Relaxed structures: amorphous SiO2/HfO2 with an oxide layer of 75% Sn and 25% B

Each slab has the added oxide between SiO2 below and HfO2 above. Learned potentials melted, quenched and relaxed it. DFT then relaxed only its middle, for up to 12 steps.

A slab (B2Hf24O111Si24Sn6), relaxed in r2SCAN:
167
Lattice="10.5 0 0 0 10.5 0 0 0 29" pbc="T T F"
O 6.418 1.572 5.221
O 6.151 4.342 5.247
O 4.098 6.416 5.222
O 1.29 6.825 5.266
O 8.534 3.008 5.394
O 9.166 7.465 5.366
O 7.341 9.453 5.527
O 0.769 2.7 5.793
Si 6.956 3.012 5.79
O 6.619 6.899 5.798
O 4.811 10.078 5.786
O 10.021 4.987 5.856
Si 5.498 5.743 5.854
Si 6.309 0.128 5.98
Si 10.364 6.546 5.996
Si 2.75 7.057 5.961
Si 7.791 7.989 6.081
Si 9.867 3.431 6.201
O 2.774 8.665 6.192
O 2.642 0.963 6.251
Si 3.431 10.082 6.615
Si 2.055 2.389 6.749
O 3.116 3.634 6.769
O 6.863 2.955 7.423
O 5.06 5.32 7.36
O 2.64 6.227 7.355
O 6.517 0.387 7.565
O 10.346 6.828 7.607
Si 3.524 4.917 7.714
O 8.091 8.083 7.688
O 9.66 3.035 7.776
O 3.594 10.123 8.221
O 1.585 2.335 8.307
Si 6.589 1.735 8.451
Si 9.029 7.041 8.527
O 8.13 5.674 8.701
Si 0.15 2.626 9.001
O 5.228 2.091 9.246
O 3.316 4.593 9.237
O 7.688 1.33 9.532
Si 3.671 9.587 9.74
O 10.236 1.277 9.777
O 5.986 6.234 9.927
O 9.327 7.724 9.943
O 4.431 8.177 9.889
O 0.102 3.785 10.149
Si 7.313 5.353 10.076
O 7.06 3.806 10.317
O 2.234 9.498 10.515
O 4.551 0.072 10.643
Si 8.851 1.082 10.598
Si 4.688 1.663 10.725
Si 3.279 4.099 10.738
O 3.281 2.486 10.847
Si 5.586 7.518 10.797
O 6.926 8.399 11.021
Si 8.531 8.527 11.108
O 8.825 10.069 11.111
O 4.538 4.662 11.538
O 2.043 4.76 11.491
O 7.91 5.762 11.597
Si 0.582 4.134 11.675
O 8.681 2.082 11.845
O 5.611 1.95 12.009
Si 2.002 9.747 12.098
Sn 7.088 3.178 12.193
O 10.276 5.348 12.339
O 5.062 7.088 12.28
O 9.216 7.84 12.458
O 0.473 10.376 12.53
O 0.616 2.917 12.717
Si 8.995 6.213 12.745
O 2.887 0.459 12.761
Si 4.71 5.605 12.832
O 1.902 8.39 12.999
O 6.034 4.785 13.429
Sn 1.396 1.432 13.644
O 3.519 5.593 13.894
Sn 0.289 8.96 14.092
O 7.526 2.894 14.17
O 8.674 6.02 14.293
O 4.181 3.102 14.895
O 9.079 8.78 14.986
O 0.948 0.11 15.148
B 7.599 1.823 15.105
O 8.501 0.875 15.162
Sn 5.953 3.816 15.221
O 0.678 7.28 15.203
O 1.994 2.417 15.32
Sn 2.521 6.517 15.309
B 3.391 2.255 15.578
O 3.915 7.838 15.583
O 6.59 2.05 16.046
Hf 9.107 6.917 16.093
O 6.231 9.967 16.249
O 3.682 1.239 16.422
O 6.625 5.091 16.46
O 7.347 7.748 16.515
Hf 8.239 9.85 16.543
O 2.045 5.259 16.701
Hf 5.378 8.05 16.843
Hf 1.228 1.23 17.015
O 9.921 0.347 17.498
O 10.299 2.769 17.496
Hf 5.486 0.908 17.557
O 9.852 5.745 17.587
O 9.547 8.451 17.554
O 4.733 6.42 17.944
O 5.064 2.976 18.006
O 4.642 9.532 17.995
Hf 0.929 4.383 18.119
O 7.463 0.685 18.219
O 2.147 2.6 18.226
Hf 6.291 4.756 18.439
O 1.854 10.345 18.387
Hf 8.94 1.943 18.815
O 7.756 3.521 18.887
Hf 0.107 9.444 18.972
O 7.282 6.346 19.075
O 2.19 7.964 19.27
Hf 3.674 2.976 19.471
O 2.412 4.726 19.467
Sn 9.123 6.148 19.535
Hf 3.501 6.439 19.55
Hf 3.457 9.568 19.572
O 4.411 1.004 19.68
O 10.262 4.549 19.901
O 10.122 0.748 19.973
O 4.902 4.596 20.005
O 10.078 7.82 20.035
O 4.687 8.02 20.097
O 3.612 9.704 21.65
O 3.612 2.704 21.65
O 8.861 2.704 21.653
O 3.612 6.206 21.65
O 8.861 6.205 21.652
O 8.862 9.702 21.652
O 6.141 2.703 21.848
O 6.141 6.202 21.847
O 0.89 9.701 21.849
O 6.14 9.703 21.847
O 0.889 2.701 21.852
O 0.889 6.201 21.851
Hf 10.279 0.949 22.137
Hf 5.029 0.954 22.134
Hf 5.029 4.454 22.133
Hf 10.277 4.45 22.138
Hf 5.028 7.953 22.133
Hf 10.277 7.95 22.138
Hf 2.365 2.7 23.237
Hf 7.614 2.702 23.238
Hf 2.365 6.2 23.238
Hf 7.614 6.202 23.238
Hf 2.366 9.699 23.236
Hf 7.613 9.702 23.237
O 3.662 0.952 23.607
O 8.911 0.951 23.61
O 3.66 4.453 23.606
O 8.91 4.454 23.611
O 3.661 7.953 23.609
O 8.911 7.953 23.612
O 1.22 0.95 23.663
O 6.469 0.953 23.66
O 1.22 4.451 23.665
O 6.469 4.454 23.661
O 1.221 7.95 23.662
O 6.47 7.953 23.659

A slab (B2Hf24O111Si24Sn6), relaxed in r2SCAN:
167
Lattice="10.5 0 0 0 10.5 0 0 0 29" pbc="T T F"
O 8.712 0.802 5.162
O 3.571 0.845 5.329
O 0.924 1.578 5.276
O 3.072 6.178 5.317
O 9.361 3.34 5.404
O 2.744 3.464 5.417
O 8.337 8.736 5.603
O 6.132 10.405 5.56
Si 9.87 1.815 5.741
O 0.664 5.128 5.725
Si 2.43 1.911 5.845
O 8.807 6.131 5.813
O 4.128 8.732 5.787
Si 7.721 10.218 5.905
Si 2.249 4.91 5.966
Si 9.651 4.77 6.147
Si 4.583 10.281 6.086
Si 3.612 7.319 6.373
Si 8.448 7.494 6.643
O 9.931 1.533 7.345
O 4.711 6.505 7.252
O 7.008 7.413 7.337
O 2.352 7.602 7.383
O 2.51 1.845 7.473
O 7.852 10.403 7.518
O 2.392 4.998 7.59
O 4.439 0.126 7.689
O 9.295 4.494 7.72
O 9.434 7.773 7.921
O 7.606 2.42 8.014
O 6.715 4.896 8.101
Si 6.062 6.389 8.112
Si 8.604 1.15 8.198
Si 2.115 6.365 8.422
Si 3.667 1.329 8.491
Si 7.96 3.932 8.472
O 4.771 2.489 8.867
O 0.729 6.655 9.252
Si 9.761 7.35 9.439
O 5.716 6.762 9.638
O 2.899 0.692 9.745
O 8.897 0.942 9.73
O 3.174 6.178 9.693
O 8.61 6.339 9.963
O 8.28 3.9 10.066
Si 5.228 2.777 10.447
O 5.114 4.376 10.521
Si 4.578 5.918 10.458
O 9.558 8.575 10.521
O 6.659 2.041 10.915
Si 8.184 1.398 11.103
Si 8.49 5.168 11.085
Si 2.996 1.002 11.319
O 4.066 2.218 11.462
O 9.38 2.26 11.839
O 1.494 1.274 11.861
O 9.84 5.239 11.949
Si 8.748 8.964 11.902
O 8.101 10.469 11.882
O 4.617 6.456 11.984
O 3.648 10.204 12.021
O 7.264 5.187 12.153
O 7.487 8.049 12.352
Si 0.298 2.009 12.652
Sn 6.284 6.655 12.993
O 9.883 8.928 13.073
O 0.934 3.349 13.3
Si 4.084 9.787 13.503
O 3.783 8.226 13.71
Sn 10.219 4.812 13.818
O 5.672 10.256 13.752
O 10.216 1.111 13.896
O 1.105 6.29 14.129
O 3.198 0.163 14.526
O 8.87 3.392 14.536
O 8.895 6.366 14.645
Sn 10.46 7.861 14.553
B 6.709 10.245 14.589
O 7.7 0.77 14.793
Si 9.063 1.823 14.772
O 5.624 6.693 14.871
Hf 3.235 7.119 15.252
O 3.336 5.119 15.547
O 6.943 9.25 15.53
O 1.623 8.338 15.676
B 8.851 6.004 16.037
O 9.714 8.776 16.204
O 9.492 1.467 16.31
O 1.938 1.874 16.333
Sn 3.441 0.213 16.438
O 4.651 1.926 16.388
Sn 3.205 3.42 16.41
O 4.272 8.502 16.444
O 10.034 5.459 16.458
Sn 6.18 7.579 16.658
Hf 8.375 10.234 16.734
O 7.782 6.255 16.82
Hf 0.811 8.547 17.638
O 1.853 10.319 17.686
Hf 0.469 1.872 17.82
O 2.023 6.881 17.816
O 1.563 3.778 17.866
O 7.123 0.699 17.955
O 5.104 6.39 17.965
O 7.36 8.492 18.128
O 4.04 3.547 18.243
O 9.76 0.009 18.296
O 4.295 0.232 18.294
O 9.606 3.471 18.312
Hf 0.243 5.286 18.413
O 6.417 3.881 18.498
O 10 7.224 18.491
Hf 5.469 1.936 18.554
Si 5.641 5.273 19.009
O 1.663 1.738 19.512
Hf 8.325 7.285 19.547
Hf 2.955 7.104 19.637
O 1.659 8.716 19.616
Hf 2.707 3.521 19.735
Hf 8.145 3.636 19.729
Hf 2.868 10.415 19.695
Hf 8.28 0.359 19.751
O 6.943 5.762 19.849
O 1.751 5.364 19.916
O 6.902 1.942 20.044
O 4.364 5.286 20.104
O 9.424 5.343 20.091
O 4.163 1.912 20.203
O 9.418 1.9 20.228
O 4.111 8.781 20.193
O 9.007 8.984 20.291
O 2.98 0.139 21.841
O 8.233 0.133 21.839
O 2.981 3.626 21.832
O 8.235 3.644 21.831
O 2.986 7.115 21.837
O 8.238 7.144 21.83
O 0.259 0.135 22.046
O 5.505 0.136 22.035
O 0.258 3.637 22.033
O 5.51 3.635 22.019
O 0.265 7.138 22.03
O 5.511 7.132 22.021
Hf 4.389 1.887 22.321
Hf 9.646 1.887 22.324
Hf 4.39 5.382 22.315
Hf 9.646 5.39 22.317
Hf 4.397 8.881 22.319
Hf 9.646 8.885 22.328
Hf 1.73 0.133 23.429
Hf 6.977 0.137 23.42
Hf 1.73 3.634 23.42
Hf 6.974 3.64 23.412
Hf 1.729 7.129 23.422
Hf 6.979 7.135 23.412
O 3.02 1.886 23.797
O 5.827 1.892 23.845
O 8.266 1.894 23.786
O 0.576 5.388 23.849
O 3.019 5.373 23.792
O 5.825 5.386 23.841
O 8.266 5.394 23.782
O 3.021 8.877 23.786
O 5.83 8.883 23.843
O 8.269 8.886 23.795
O 0.579 1.888 23.854
O 0.581 8.88 23.859

A slab (B2Hf24O111Si24Sn6), relaxed in r2SCAN:
167
Lattice="10.5 0 0 0 10.5 0 0 0 29" pbc="T T F"
O 4.519 5.859 5.125
O 4.384 8.617 5.226
O 6.736 7.377 5.264
O 4.951 3.143 5.459
O 8.844 5.83 5.602
Si 5.155 7.275 5.647
O 5.227 0.574 5.661
O 8.979 3.137 5.801
O 2.621 10.382 5.913
O 0.638 4.596 6.058
Si 4.517 4.554 6.116
Si 4.161 9.939 6.133
Si 8.043 7.101 6.198
O 8.569 0.456 6.307
Si 9.541 4.578 6.317
O 9.036 8.365 6.26
O 1.422 2.11 6.368
Si 5.426 1.963 6.476
Si 8.461 1.982 6.823
O 3.075 4.313 6.809
Si 1.598 0.597 6.949
Si 1.624 3.633 6.923
O 6.899 2.22 7.042
Si 9.264 9.726 7.097
O 0.322 10.137 7.142
O 5.689 4.797 7.223
O 5.017 7.252 7.274
O 7.51 6.721 7.696
O 4.508 1.939 7.83
O 4.37 9.854 7.772
O 9.303 4.631 7.951
Si 6.006 6.187 7.995
O 9.339 2.092 8.204
O 2.257 0.732 8.428
O 1.1 3.578 8.476
Si 3.866 0.668 8.614
O 8.564 9.489 8.564
Si 10.008 3.449 8.836
O 5.682 5.937 9.525
O 0.218 8.322 9.911
Si 9.242 9.053 9.981
O 4.061 0.831 10.206
O 9.746 3.561 10.43
O 8.215 7.978 10.621
O 2.667 9.23 10.582
O 9.534 10.386 10.879
O 5.98 3.675 11.023
Si 5.595 5.261 10.974
Si 1.394 8.35 11.042
Si 3.001 0.175 11.253
O 1.933 6.923 11.419
O 1.541 0.92 11.48
O 1.389 4.492 11.482
O 4.054 5.396 11.463
O 9.453 5.864 11.65
Si 10.274 4.455 11.687
O 6.768 6.03 11.787
Si 8.162 6.852 11.783
Si 0.175 0.155 12.014
O 6.335 1.484 12.019
B 5.814 2.735 11.991
Si 2.519 5.539 11.977
O 0.801 9.146 12.38
O 3.766 0.065 12.673
O 5.024 2.976 13.146
O 10.013 3.848 13.175
O 8.217 7.66 13.165
O 10.021 0.868 13.27
O 2.544 5.481 13.589
Hf 5.471 0.776 13.672
O 3.862 8.295 13.673
O 6.664 9.727 14.089
O 5.529 5.623 14.279
Si 7.765 8.577 14.404
Sn 3.87 6.585 14.506
Hf 2.795 9.664 14.661
O 3.7 1.135 14.833
Si 10.185 3.783 14.779
Sn 5.551 3.807 14.912
O 9.137 9.195 14.999
Sn 9.74 0.526 15.204
O 6.423 2.013 15.184
O 9.191 2.533 15.298
O 1.145 3.403 15.363
O 1.714 8.005 15.408
O 1.201 0.482 15.539
O 9.77 5.171 15.525
O 7.19 7.519 15.531
Sn 2.487 2.126 16.029
O 3.968 3.637 16.158
O 7.155 4.429 16.154
O 3.92 9.444 16.205
Sn 8.281 6.169 16.414
O 3.515 6.372 16.463
Si 2.15 7.265 16.747
Sn 7.657 2.508 16.779
O 8.386 0.563 16.906
O 1.216 6.244 17.611
O 2.876 1.069 17.699
O 8.637 7.994 17.772
O 5.864 2.808 17.917
O 9.311 2.935 18.028
O 2.391 8.346 17.976
O 5.746 0.257 18.091
O 2.133 3.504 18.08
Hf 4.181 4.301 18.142
O 5.722 8.282 18.116
O 8.994 5.549 18.166
Hf 7.394 9.586 18.238
Hf 3.985 9.758 18.155
Hf 0.276 4.524 18.377
O 5.987 5.229 18.678
O 3.678 5.979 19.263
O 0.588 0.758 19.437
Hf 2.264 1.877 19.512
O 7.666 0.817 19.567
Hf 5.707 1.7 19.581
B 6.985 4.866 19.594
Hf 5.471 7.084 19.626
Hf 1.957 7.205 19.621
Hf 9.173 7.16 19.588
Hf 9.466 1.758 19.664
O 3.92 0.671 19.868
O 4.071 3.243 19.883
O 0.383 5.842 19.902
O 7.262 3.597 20.035
O 0.336 8.398 20.019
O 3.895 8.453 20.036
O 7.541 8.621 20.039
O 0.427 3.267 20.055
O 7.434 6.023 20.186
O 2.192 2.162 21.712
O 5.685 2.16 21.713
O 9.179 2.159 21.714
O 2.189 7.418 21.687
O 5.682 7.413 21.691
O 9.181 7.415 21.688
O 2.189 4.688 21.897
O 5.684 4.686 21.907
O 9.185 4.685 21.902
O 2.191 9.945 21.885
O 5.694 9.943 21.888
O 9.189 9.943 21.886
Hf 0.437 3.574 22.195
Hf 3.936 3.57 22.199
Hf 7.434 3.572 22.2
Hf 0.44 8.828 22.165
Hf 3.941 8.826 22.167
Hf 7.439 8.825 22.169
Hf 2.192 0.904 23.289
Hf 5.692 0.904 23.292
Hf 9.189 0.904 23.291
Hf 2.188 6.166 23.276
Hf 5.685 6.166 23.283
Hf 9.186 6.166 23.278
O 0.436 7.458 23.637
O 3.934 7.458 23.644
O 7.434 7.458 23.646
O 0.438 2.199 23.664
O 3.938 2.198 23.674
O 7.434 2.2 23.675
O 0.439 5.019 23.712
O 3.933 5.016 23.719
O 7.437 5.019 23.718
O 0.441 10.256 23.703
O 3.942 10.254 23.703
O 7.443 10.255 23.709

A slab (B2Hf24O111Si24Sn6), relaxed in r2SCAN:
167
Lattice="10.5 0 0 0 10.5 0 0 0 29" pbc="T T F"
O 7.79 6.24 5.168
O 4.939 6.402 5.22
O 10.41 6.859 5.158
O 6.233 4.165 5.393
O 9.533 4.225 5.498
O 2.525 7.428 5.543
O 0.733 9.463 5.529
O 2.498 0.951 5.708
Si 6.339 5.727 5.723
O 10.414 1.648 5.814
O 7.831 2.153 5.79
Si 9.263 5.832 5.75
Si 0.988 7.881 5.878
O 5.089 1.95 5.952
Si 1.001 0.464 6.156
Si 9.294 2.764 6.224
Si 6.422 2.822 6.261
Si 3.802 6.824 6.335
Si 3.625 1.691 6.62
O 2.949 3.075 7.106
O 6.349 5.993 7.33
O 4.55 7.909 7.3
O 3.467 5.588 7.368
O 9.305 6.053 7.375
O 0.857 7.606 7.481
O 1.061 4.887 7.717
O 0.977 0.293 7.762
O 9.174 3.035 7.847
O 6.599 3.22 7.847
O 7.126 8.416 7.805
O 3.947 0.714 7.853
Si 2.572 4.368 7.98
Si 5.906 7.375 8.035
Si 0.24 6.236 8.111
O 9.079 9.995 8.493
O 6.504 0.295 8.598
Si 7.905 3.385 8.825
Si 7.565 9.588 8.824
Si 4.972 0.544 9.043
Si 0.129 10.228 9.016
O 2.957 4.222 9.549
O 7.996 4.828 9.636
O 5.558 7.144 9.578
O 0.267 6.291 9.665
O 0.576 8.861 9.834
O 4.431 9.77 9.869
O 4.856 1.842 9.984
O 7.794 2.344 10.104
O 0.596 0.623 10.345
O 7.306 8.947 10.343
Si 6.266 7.777 10.88
Si 2.775 4.284 11.168
Si 8.053 5.348 11.207
Si 0.436 5.953 11.208
Si 0.998 9.711 11.181
O 1.175 4.511 11.424
Si 4.112 9.614 11.439
Si 4.606 1.965 11.573
O 6.979 6.51 11.575
Si 7.523 2.539 11.706
O 9.425 6.002 11.703
O 2.53 9.407 11.653
O 3.302 2.878 11.807
O 1.303 7.085 11.937
O 5.106 8.394 11.886
O 3.586 5.461 11.959
O 7.938 4.035 12.134
O 4.431 0.489 12.23
O 5.968 2.541 12.185
O 8.269 1.334 12.502
O 0.066 9.719 12.484
Sn 2.625 6.575 13.302
B 8.764 1.292 13.778
O 9.106 2.476 14.371
O 1.818 5.113 14.43
O 9.734 5.632 14.387
O 1.207 7.859 14.437
Sn 10.334 9.296 14.35
O 8.901 0.115 14.507
O 3.704 7.567 14.66
O 8.752 6.6 14.838
O 6.432 6.558 15.06
Si 0.536 5.314 15.357
B 7.588 5.953 15.352
Sn 5.217 2.899 16.146
Sn 5.327 7.854 16.072
O 6.645 9.375 16.072
Sn 8.817 2.93 16.239
O 7.687 4.847 16.192
Hf 2.204 7.975 16.232
O 0.58 9.593 16.18
O 0.079 4.012 16.286
O 7.058 1.959 16.398
O 0.789 6.336 16.616
O 3.845 9.235 16.571
O 3.501 6.536 17.027
Hf 7.228 0.09 17.473
O 9.321 1.31 17.508
O 4.88 1.556 17.715
O 6.106 7.003 17.824
O 1.95 1.003 18.085
O 2.091 3.805 18.114
O 5.4 4.18 18.114
O 1.914 8.916 18.13
Hf 0.212 10.337 18.146
O 8.828 3.774 18.166
Hf 0.211 4.945 18.232
O 8.825 9.361 18.16
Hf 3.725 10.425 18.312
Sn 3.525 5.21 18.524
Hf 7.277 5.309 18.498
O 5.649 9.682 18.478
O 9.19 6.301 18.562
O 1.525 6.099 19.201
O 7.169 1.415 19.312
Hf 1.957 2.396 19.624
Hf 5.414 2.541 19.585
Hf 5.621 7.995 19.637
Hf 8.928 2.372 19.663
Hf 8.821 7.984 19.684
O 0.109 1.217 19.792
O 3.969 6.723 19.759
Hf 2.143 7.837 19.787
O 3.741 1.368 19.93
O 0.173 3.807 20.027
O 7.166 6.622 20.007
O 0.211 8.88 20.035
O 3.715 3.89 20.123
O 7.168 3.89 20.099
O 3.714 9.192 20.085
O 7.278 9.125 20.257
O 1.969 2.71 21.788
O 5.467 2.709 21.788
O 8.968 2.709 21.789
O 1.966 7.959 21.789
O 5.469 7.96 21.791
O 8.968 7.96 21.791
O 1.972 5.235 21.981
O 5.468 5.234 21.985
O 8.969 5.233 21.988
O 1.969 10.485 21.984
O 5.471 10.484 21.984
O 8.968 10.483 21.989
Hf 0.22 4.121 22.272
Hf 3.719 4.12 22.273
Hf 7.218 4.121 22.273
Hf 0.219 9.37 22.276
Hf 3.719 9.371 22.273
Hf 7.219 9.37 22.278
Hf 1.97 1.457 23.371
Hf 5.47 1.455 23.372
Hf 8.969 1.456 23.373
Hf 1.971 6.705 23.371
Hf 5.468 6.705 23.374
Hf 8.97 6.705 23.374
O 0.22 2.747 23.742
O 3.719 2.748 23.744
O 7.215 2.747 23.744
O 0.219 7.995 23.746
O 3.715 7.999 23.743
O 7.218 7.998 23.749
O 0.22 0.308 23.798
O 3.72 0.308 23.798
O 7.218 0.308 23.802
O 0.222 5.555 23.797
O 3.72 5.558 23.8
O 7.217 5.559 23.798

A slab (B2Hf24O111Si24Sn6), relaxed in r2SCAN:
167
Lattice="10.5 0 0 0 10.5 0 0 0 29" pbc="T T F"
O 7.074 5.351 5.19
O 8.519 3.264 5.261
O 4.987 6.878 5.35
O 9.658 9.838 5.381
O 0.181 1.954 5.529
O 0.359 4.674 5.542
O 5.812 2.971 5.628
O 2.232 6.563 5.62
O 10.15 7.222 5.553
O 7.643 7.976 5.631
O 3.707 4.437 5.665
Si 6.57 6.749 5.84
Si 7.146 3.866 5.859
Si 9.993 3.36 5.952
Si 3.713 6.039 6.013
Si 0.732 6.16 6.121
Si 9.18 8.419 6.057
Si 0.029 0.477 6.181
O 3.584 1.677 6.273
Si 4.358 3.107 6.362
O 1.559 10.446 6.389
Si 2.772 0.63 7.232
O 6.54 6.491 7.429
O 7.267 3.893 7.483
O 9.779 0.637 7.625
O 9.819 3.483 7.564
O 3.912 6.239 7.617
O 9.44 8.628 7.676
O 0.684 6.24 7.751
O 3.672 9.899 7.833
O 4.418 3.445 7.932
Si 8.556 4.02 8.438
Si 5.299 6.483 8.441
O 2.139 1.494 8.46
Si 9.726 9.904 8.702
O 8.817 5.601 8.761
O 5.287 7.996 9
Si 10.356 6.016 9.114
Si 4.25 9.217 9.184
Si 4.844 3.761 9.416
O 0.66 10.042 9.447
O 5.354 5.307 9.538
Si 1.372 0.977 9.839
O 8.58 9.976 9.841
O 8.624 3.383 9.924
O 0.426 4.758 9.983
O 0.293 2.137 10.095
O 10.478 7.293 10.091
O 3.046 8.584 10.068
O 5.028 10.314 10.091
O 5.96 2.858 10.231
O 3.652 3.266 10.463
Si 10.124 3.477 10.569
O 2.004 0.81 11.308
Si 4.877 2.743 11.477
Si 8.581 10.003 11.491
Si 3.133 8.123 11.611
O 3.866 6.656 11.734
Si 0.02 7.564 11.692
Si 5.354 10.291 11.683
O 6.953 9.993 11.92
O 9.349 8.634 12.014
O 9.501 0.674 12.082
O 1.567 7.992 12.111
O 4.98 1.312 12.228
O 10.165 3.588 12.212
O 4.223 9.209 12.348
O 4.96 4.045 12.448
O 10.039 6.225 12.496
Si 4.078 5.383 12.729
Hf 0.795 1.225 12.965
O 2.546 4.938 13.085
Si 9.775 4.828 13.243
O 8.236 4.502 13.675
O 1.81 2.785 13.813
O 1.955 10.461 13.938
B 2.294 3.994 14.058
O 4.814 5.91 14.076
O 6.682 2.865 14.411
O 9.998 1.098 14.642
O 0.141 4.873 14.623
B 7.739 3.696 14.676
O 5.524 10.465 15.025
O 2.235 7.926 15.138
Hf 3.299 9.888 15.176
O 2.797 4.412 15.348
Sn 3.663 6.48 15.5
O 3.659 1.557 15.63
O 4.819 8.111 15.551
Sn 5.67 1.878 15.742
O 8.252 3.696 15.958
Sn 0.149 0.735 16.378
Sn 10.066 4.321 16.441
O 0.865 2.75 16.639
Hf 0.965 7.894 16.749
Sn 5.86 9.363 16.698
O 1.724 10.005 16.654
Sn 2.908 2.988 16.81
O 5.059 3.385 17.029
O 9.9 9.283 17.066
O 10.248 6.255 17.197
O 2.647 6.482 17.184
O 4.002 9.776 17.279
O 6.355 0.837 17.381
O 5.872 6.025 17.891
O 9.638 1.128 18.082
O 2.598 1.409 18.319
O 9.489 4.103 18.393
O 6.569 8.794 18.408
O 2.713 4.194 18.466
O 1.516 8.101 18.657
Hf 5.868 4.187 18.791
Hf 2.823 9.782 18.833
Hf 9.592 9.671 19.067
Hf 2.695 6.285 19.186
O 8.928 7.862 19.212
O 7.305 2.792 19.279
Hf 9.526 6.026 19.265
Hf 6.101 1.097 19.401
Hf 5.908 7.203 19.423
O 4.008 7.916 19.376
Hf 9.383 2.423 19.532
O 4.754 2.694 19.633
Hf 2.614 2.651 19.811
O 4.392 0.052 19.942
O 7.98 0.228 19.917
O 4.512 5.411 19.943
O 7.614 5.469 19.876
O 0.891 5.664 19.941
O 0.844 10.284 19.888
O 0.707 2.86 20.091
O 6.104 6.649 21.548
O 9.605 6.649 21.548
O 2.599 1.401 21.551
O 6.104 1.398 21.55
O 9.602 1.401 21.554
O 2.599 6.652 21.552
O 2.603 4.123 21.747
O 6.102 4.121 21.741
O 9.603 4.121 21.75
O 2.601 9.374 21.75
O 6.103 9.37 21.744
O 9.601 9.373 21.744
Hf 0.853 5.238 22.036
Hf 4.353 5.237 22.032
Hf 7.853 5.236 22.03
Hf 0.851 10.488 22.036
Hf 4.353 10.486 22.033
Hf 7.852 10.488 22.035
Hf 2.602 2.65 23.136
Hf 9.602 2.65 23.14
Hf 6.102 2.651 23.134
Hf 2.601 7.9 23.138
Hf 6.103 7.899 23.134
Hf 9.601 7.899 23.134
O 0.852 1.355 23.511
O 4.352 1.354 23.505
O 7.853 1.355 23.51
O 0.85 6.605 23.511
O 4.354 6.603 23.506
O 7.853 6.605 23.504
O 0.853 3.798 23.564
O 4.353 3.796 23.559
O 7.848 3.798 23.561
O 0.849 9.048 23.562
O 4.353 9.045 23.56
O 7.851 9.047 23.561
